Relaxed structures: PbZr0.75Ti0.25O3/Sr0.5Pb0.5Zr0.75Ti0.25O3 on PbZr0.75Ti0.25O3(001)

Each layer is strained to the substrate's lattice, and an alloy is one ordered cell. In a superlattice, the layers' middles were held while the interfaces relaxed.

Bulk Sr0.5Pb0.5Zr0.75Ti0.25O3, strained in its (001) plane, started from a⁻a⁻c⁻ tilts (Sr0.5Pb0.5Zr0.75Ti0.25O3), relaxed in r2SCAN:
{"group": "P-1", "cell": {"a": 5.775, "b": 5.775, "c": 8.136, "alpha": 90.01, "beta": 90.15, "gamma": 90.0}, "sites": [["O", "2i", 0.0655, 0.9882, 0.7489], ["O", "2i", 0.2117, 0.7108, 0.0406], ["O", "2i", 0.2477, 0.7324, 0.4651], ["O", "2i", 0.2744, 0.2409, 0.4728], ["O", "2i", 0.2964, 0.2046, 0.0277], ["O", "2i", 0.443, 0.4974, 0.7404], ["Pb", "2i", 0.0091, 0.4921, 0.2594], ["Sr", "2i", 0.4982, 0.9809, 0.2567], ["Ti", "1h", 0.5, 0.5, 0.5], ["Zr", "1a", 0, 0, 0], ["Zr", "1b", 0, 0, 0.5], ["Zr", "1e", 0.5, 0.5, 0]]}

A superlattice of the two layers (72 O, 17 Pb, 7 Sr, 6 Ti and 18 Zr atoms), relaxed in r2SCAN:
120
Lattice="5.775 0 0 0 5.775 0 0.088 -0.057 48.9559" pbc="T T T"
O 4.017 1.126 0.122
O 4.67 3.99 0.174
O 0.205 0.135 2.052
Pb 2.946 0.225 2.087
O 2.585 2.713 2.106
Pb 0.127 2.78 2.113
O 4.183 1.391 3.902
O 4.273 4.215 3.924
Ti 2.951 2.92 4.112
Zr 0.029 5.723 4.099
O 1.466 4.238 4.243
O 1.379 1.489 4.328
Pb 0.128 2.817 6.048
O 5.413 0.045 6.134
Pb 2.949 0.147 6.072
O 3.107 2.758 6.063
O 1.166 1.711 7.953
O 1.735 4.593 7.954
Zr 2.894 2.868 8.187
Zr 5.782 5.756 8.187
O 4.053 1.144 8.42
O 4.622 4.026 8.421
O 0.352 -0.004 10.24
Pb 5.773 2.834 10.301
O 2.589 2.893 10.305
Pb 2.897 5.701 10.298
O 4.246 1.413 12.053
O 4.344 4.21 12.053
Ti 2.897 2.859 12.281
Zr 5.785 5.746 12.281
O 1.45 1.508 12.508
O 1.549 4.305 12.508
Pb 2.897 0.017 14.263
O 3.206 2.825 14.256
Pb 5.796 2.884 14.26
O 5.443 5.721 14.321
O 1.142 1.713 16.165
O 1.722 4.563 16.167
Zr 2.927 2.875 16.361
Zr 5.781 5.717 16.364
O 4.013 1.091 16.531
O 4.639 3.989 16.577
O 0.247 0.159 18.426
Pb 2.948 0.15 18.496
Pb 0.176 2.685 18.459
O 2.587 2.673 18.48
O 4.203 1.371 20.307
O 4.249 4.229 20.329
Ti 2.981 2.846 20.517
Zr 0.039 5.641 20.473
O 1.495 4.231 20.642
O 1.431 1.424 20.74
Sr 2.936 -0.014 22.432
Pb 0.187 2.676 22.413
O 3.085 2.796 22.434
O 5.473 0.038 22.495
O 1.184 1.668 24.335
O 1.742 4.559 24.35
Zr 5.797 5.663 24.539
Zr 2.948 2.809 24.566
O 4.047 1.097 24.721
O 4.546 4.072 24.847
O 0.358 0.131 26.589
Pb 0.17 2.622 26.631
O 2.564 2.835 26.648
Sr 2.927 5.579 26.618
O 4.166 1.341 28.407
O 4.29 4.217 28.39
Ti 2.997 2.799 28.632
Zr 5.808 5.642 28.626
O 1.564 4.334 28.808
O 1.4 1.506 28.877
Sr 2.921 0.017 30.572
O 5.437 0.007 30.638
Pb 0.178 2.751 30.551
O 3.171 2.809 30.565
O 1.267 1.616 32.354
O 1.756 4.539 32.458
Zr 2.932 2.833 32.684
Zr 5.82 5.721 32.684
O 4.109 1.127 32.91
O 4.598 4.051 33.014
O 0.429 0.013 34.727
O 2.608 2.848 34.796
Pb 5.774 2.786 34.795
Sr 2.949 5.61 34.773
O 4.245 1.336 36.531
O 4.4 4.175 36.468
Ti 2.943 2.833 36.752
Zr 5.831 5.72 36.752
O 1.486 1.491 37.036
O 1.641 4.329 36.974
Sr 2.938 0.055 38.732
O 3.278 2.817 38.708
Pb 0.112 2.879 38.71
O 5.457 5.652 38.777
O 1.318 1.586 40.481
O 1.754 4.517 40.557
Zr 5.838 -0.028 40.813
Zr 2.941 2.845 40.802
O 4.139 1.139 41.046
O 4.6 4.068 41.118
O 2.708 2.874 42.929
Pb 5.697 2.965 42.938
O 0.45 5.608 42.856
Sr 2.965 5.664 42.92
O 4.46 4.178 44.618
O 4.321 1.341 44.676
Zr 5.853 0.032 44.866
Ti 2.891 2.877 44.852
O 1.598 1.442 45.086
O 1.706 4.318 45.102
Sr 2.973 0.098 46.845
O 3.306 2.807 46.854
Pb 5.748 3.011 46.887
O 5.531 5.571 46.898
O 1.278 1.643 48.718
O 1.823 4.559 48.735
Zr 0.098 -0.05 48.944
Zr 2.982 2.882 48.93
